Relaxed structures: Cmce KO(110) on I4/mmm Ca4Sb2O(001)

3 cells of KO(110) on 4 of Ca4Sb2O(001), with [1-10] along [010]; the film is strained by −2.5% and −2.9% in the plane and +2.8% along its normal. The learned potential PET-MAD placed the film on the substrate, for up to three pairs of terminations. DFT then relaxed up to 6 Å on each side of the interface, with the rest of the substrate held and the rest of the film rigid, and the same atoms of each slab alone.

The interface (48 Ca, 48 K, 60 O and 24 Sb atoms), relaxed in r2SCAN+rVV10:
180
Lattice="4.679 0 0 0 18.7159 0 0 0 56" pbc="T T F"
Ca 0 0 7.005
Ca 0 4.679 7.005
Ca 0 9.357 7.005
Ca 0 14.037 7.005
Sb 2.336 2.341 7.241
Sb 2.336 7.02 7.241
Sb 2.336 11.699 7.241
Sb 2.336 16.378 7.241
O 0 -0.002 9.474
Ca 0.001 2.338 9.531
O 0 4.677 9.474
Ca 2.338 4.676 9.53
Ca 0.001 7.017 9.531
O 0 9.356 9.474
Ca 2.338 9.355 9.53
Ca 0.001 11.696 9.531
O 0 14.035 9.474
Ca 2.338 14.034 9.53
Ca 0.001 16.375 9.531
Ca 2.338 18.713 9.53
Sb 2.339 2.339 11.798
Sb 2.339 7.019 11.798
Sb 2.339 11.697 11.798
Sb 2.339 16.376 11.798
Ca 0 0 12.22
Ca 0 4.679 12.22
Ca 0 9.358 12.22
Ca 0 14.037 12.22
Ca 2.339 2.339 14.974
Ca 2.339 7.019 14.974
Ca 2.339 11.697 14.974
Ca 2.339 16.376 14.974
Sb 0 0 15.396
Sb 0 4.679 15.396
Sb 0 9.358 15.396
Sb 0 14.037 15.396
Ca 2.339 0 17.66
Ca 0 2.339 17.66
O 2.339 2.339 17.66
Ca 2.339 4.679 17.66
Ca 0 7.019 17.66
O 2.339 7.019 17.66
Ca 2.339 9.358 17.66
Ca 0 11.697 17.66
O 2.339 11.697 17.66
Ca 2.339 14.037 17.66
Ca 0 16.376 17.66
O 2.339 16.376 17.66
Sb 0 0 19.924
Sb 0 4.679 19.924
Sb 0 9.358 19.924
Sb 0 14.037 19.924
Ca 2.339 2.339 20.346
Ca 2.339 7.019 20.346
Ca 2.339 11.697 20.346
Ca 2.339 16.376 20.346
Ca 0 0 23.1
Ca 0 4.679 23.1
Ca 0 9.358 23.1
Ca 0 14.037 23.1
Sb 2.339 2.339 23.522
Sb 2.339 7.019 23.522
Sb 2.339 11.697 23.522
Sb 2.339 16.376 23.522
O 4.665 9.371 25.488
Ca 2.34 14.026 25.64
Ca 4.67 11.628 25.686
O 0.002 14.037 25.726
Ca 0.011 16.407 25.697
O 0.018 18.696 25.747
Ca 2.358 0.019 25.81
Ca 2.323 9.345 25.775
Ca 0.012 2.335 25.882
Ca 2.343 4.714 25.893
Ca 4.666 7.077 25.875
O 0.004 4.685 25.972
Sb 2.307 11.787 27.933
Sb 2.376 16.272 28
Sb 2.294 7.202 28.147
Ca 4.673 14.034 28.062
Sb 2.367 2.245 28.193
Ca 0.042 4.662 28.597
Ca 0.087 18.434 28.571
Ca 4.544 9.729 29.033
O 0.248 17.864 30.829
O 0.255 4.92 30.886
K 2.608 0.05 31.022
K 2.64 5.901 31.131
O 0.314 10.825 31.057
K 2.608 11.968 31.158
O 3.991 9.742 31.289
K 1.814 15.645 31.44
K 1.751 2.894 31.643
K 1.714 8.72 31.582
O 4.206 16.883 31.701
O 4.185 4.068 31.864
O 2.548 13.545 33.267
K 0.224 -0.001 33.391
O 2.562 1.071 33.431
K 0.247 6.073 33.392
K 0.225 12.439 33.372
O 2.599 7.204 33.463
K 4.018 9.315 34.126
O 1.665 14.46 34.068
K 3.992 15.685 34.088
O 1.67 1.987 34.209
K 3.999 3.108 34.232
O 1.679 8.165 34.157
O 0.14 5.08 35.837
K 2.476 6.216 35.845
O 0.104 11.31 35.772
K 2.471 12.498 35.779
O 0.138 17.548 35.818
K 2.477 18.713 35.811
O 3.909 4.196 36.633
O 3.909 10.435 36.633
O 3.909 16.673 36.633
K 1.572 3.015 36.66
K 1.572 9.254 36.66
K 1.572 15.492 36.66
O 2.402 1.078 38.247
K 0.059 6.141 38.223
O 2.402 7.317 38.247
K 0.059 12.379 38.223
O 2.402 13.556 38.247
K 0.059 18.618 38.223
O 1.484 1.917 39.099
K 3.825 3.101 39.123
O 1.484 8.156 39.099
K 3.825 9.34 39.123
O 1.484 14.395 39.099
K 3.825 15.579 39.123
O 4.655 5.039 40.716
K 2.311 6.212 40.686
O 4.655 11.278 40.716
K 2.311 12.451 40.686
O 4.655 17.516 40.716
K 2.311 18.689 40.686
K 1.401 3.015 41.59
O 3.739 4.196 41.563
K 1.401 9.254 41.59
O 3.739 10.435 41.563
K 1.401 15.492 41.59
O 3.739 16.673 41.563
O 2.231 1.078 43.178
K 4.568 6.141 43.154
O 2.231 7.317 43.178
K 4.568 12.379 43.154
O 2.231 13.556 43.178
K 4.568 18.618 43.154
O 1.313 1.917 44.03
O 1.313 8.156 44.03
O 1.313 14.395 44.03
K 3.654 3.101 44.053
K 3.654 9.34 44.053
K 3.654 15.579 44.053
K 2.159 6.199 45.614
K 2.159 12.438 45.614
K 2.159 18.677 45.614
O 4.482 5.062 45.704
O 4.482 11.3 45.704
O 4.482 17.539 45.704
K 1.245 2.989 46.449
K 1.245 9.228 46.449
K 1.245 15.467 46.449
O 3.593 4.165 46.529
O 3.593 10.404 46.529
O 3.593 16.643 46.529
O 2.068 1.044 48.05
K 4.472 6.112 48.13
O 2.068 7.283 48.05
K 4.472 12.351 48.13
O 2.068 13.522 48.05
K 4.472 18.59 48.13
O 1.137 1.956 48.802
O 1.137 8.195 48.802
O 1.137 14.433 48.802
K 3.476 2.92 48.994
K 3.476 9.158 48.994
K 3.476 15.397 48.994

The strained slab of Cmce KO(110) alone (48 K and 48 O atoms), relaxed in r2SCAN+rVV10:
96
Lattice="4.679 0 0 0 18.7159 0 0 0 32" pbc="T T F"
K 2.686 6.069 6.903
K 2.693 12.314 6.904
K 2.691 18.549 6.906
O 0.352 5.115 7.121
O 0.359 11.36 7.122
O 0.357 17.596 7.123
K 1.695 3.027 7.802
K 1.703 9.273 7.803
O 4.088 10.447 7.848
K 1.7 15.508 7.804
O 4.081 4.204 7.851
O 4.086 16.683 7.851
O 2.558 1.079 9.393
O 2.559 7.318 9.39
O 2.561 13.556 9.393
K 0.227 6.151 9.467
K 0.228 12.39 9.47
K 0.226 18.629 9.47
O 1.674 1.974 10.218
O 1.675 8.213 10.216
O 1.677 14.451 10.219
K 4.004 3.119 10.293
K 4.006 9.358 10.291
K 4.007 15.595 10.293
K 2.496 0.002 11.849
K 2.495 6.24 11.848
K 2.496 12.479 11.85
O 0.154 5.079 11.922
O 0.154 11.317 11.923
O 0.154 17.556 11.923
O 3.928 4.199 12.732
O 3.928 10.437 12.732
O 3.928 16.676 12.732
K 1.59 3.018 12.759
K 1.59 9.256 12.759
K 1.59 15.495 12.759
O 2.42 1.081 14.347
K 0.078 6.143 14.323
O 2.42 7.319 14.347
K 0.078 12.382 14.323
O 2.42 13.558 14.347
K 0.078 18.621 14.323
O 1.502 1.92 15.199
K 3.843 3.104 15.222
O 1.502 8.158 15.199
K 3.843 9.343 15.222
O 1.502 14.397 15.199
K 3.843 15.581 15.222
O 4.673 5.042 16.816
K 2.329 6.215 16.786
O 4.673 11.28 16.816
K 2.329 12.453 16.786
O 4.673 17.519 16.816
K 2.329 18.692 16.786
K 1.42 3.018 17.69
O 3.757 4.199 17.663
K 1.42 9.256 17.69
O 3.757 10.437 17.663
K 1.42 15.495 17.69
O 3.757 16.676 17.663
O 2.25 1.081 19.278
K 4.586 6.143 19.253
O 2.25 7.319 19.278
K 4.586 12.382 19.253
O 2.25 13.558 19.278
K 4.586 18.621 19.253
O 1.332 1.92 20.13
O 1.332 8.158 20.13
O 1.332 14.397 20.13
K 3.672 3.104 20.153
K 3.672 9.343 20.153
K 3.672 15.581 20.153
K 2.177 6.202 21.714
K 2.177 12.44 21.714
K 2.177 18.679 21.714
O 4.5 5.064 21.804
O 4.5 11.303 21.804
O 4.5 17.542 21.804
K 1.263 2.992 22.549
K 1.263 9.23 22.549
K 1.263 15.469 22.549
O 3.611 4.168 22.629
O 3.611 10.407 22.629
O 3.611 16.645 22.629
O 2.086 1.047 24.15
K 4.49 6.115 24.229
O 2.086 7.285 24.15
K 4.49 12.354 24.229
O 2.086 13.524 24.15
K 4.49 18.592 24.229
O 1.155 1.958 24.902
O 1.155 8.197 24.902
O 1.155 14.436 24.902
K 3.494 2.922 25.093
K 3.494 9.161 25.093
K 3.494 15.399 25.093
